Computed properties of FrCdCl3 (Pm-3m)

The starting structure is a guess, made by putting other elements into another crystal's structure, with its cell estimated from like compounds, by learned potentials and a fit to DFT's volumes.

Method
The geometry is from r2SCAN (our DFT code, 500 eV cutoff) under symmetry constraints. Single-point runs followed with the hybrid HSE06 (VASP). Values from PBEsol (VASP) and PBEsol+D3(BJ)+SOC (our DFT code) follow a separate relaxation.

Computing times, on virtual CPUs of a shared AMD EPYC server
Method | k-points | One run
r2SCAN (our DFT code) | 5×5×5 | 19 s on 1 CPU
PBEsol (VASP) | 5×5×5 | not given
PBEsol+D3(BJ)+SOC (our DFT code) | 5×5×5 | 26 s on 1 CPU
r2SCAN+SOC (our DFT code) | 5×5×5 | 24 s on 1 CPU
DD-RSH-CAM (VASP) | 3×3×3 | not given
HSE06 (VASP) | 3×3×3 | not given
HSE06+BSE (VASP) | 5×5×5 | not given
One run is the wall time to compute the 5-atom cell from scratch, at fixed geometry with those k-points, plus any analysis of its bands, orbitals and charges, which differs between methods. One run of DD-RSH-CAM (VASP) leaves out the run for its permittivity. The time of a method with +BSE in its name includes its semilocal bands and screening, but not the run whose gap it borrows.

Properties
Property | r2SCAN | HSE06 | PBEsol | PBEsol+D3(BJ)+SOC
Band gap (eV) | 2.45 | 3.10 | 1.64 | 1.71
Formation energy (eV/atom) | −1.770 | n/a | −1.495 | −1.618
Volume per atom (Å³) | 29.52 | n/a | 28.59 | 27.53
Mean static permittivity | 9.8 | n/a | 11.4 | n/a
Bulk modulus (GPa) | n/a | n/a | 36 | 40
Harmonic-mean electron mass (m_e) | 0.269 | n/a | 0.234 | 0.241

In r2SCAN the gap is indirect; the valence edge is mainly Cl p; the conduction edge is mainly Cd s. The hybrid DD-RSH-CAM in the program VASP disagrees on the band gap, giving 4.79 eV. Excitons were added by the Bethe-Salpeter equation (HSE06+BSE, in VASP), on r2SCAN bands moved rigidly to the gap of HSE06. The equation's k-mesh and limited bands can put its refractive index 5% off, or 10% near the absorption edge. HSE06's gap is often 1 to 3 eV too narrow in a wide-gap crystal, and about 1 eV in a thin film, which puts the excitons too low by as much, and an index up to 15% too high. In HSE06+BSE, the mean refractive index at 589 nm is 2.02.

Stability
At 0 K, r2SCAN finds no imaginary vibration at the zone centre.

Structure
data_FrCdCl3
_symmetry_space_group_name_H-M 'Pm-3m'
_symmetry_Int_Tables_number 221
_cell_length_a 5.285
_cell_length_b 5.285
_cell_length_c 5.285
_cell_angle_alpha 90
_cell_angle_beta 90
_cell_angle_gamma 90
loop_
_atom_site_label
_atom_site_fract_x
_atom_site_fract_y
_atom_site_fract_z
Cl1 0 0.5 0.5
Cd1 0.5 0.5 0.5
Fr1 0 0 0

Cd has 6 Cl at 2.64 Å.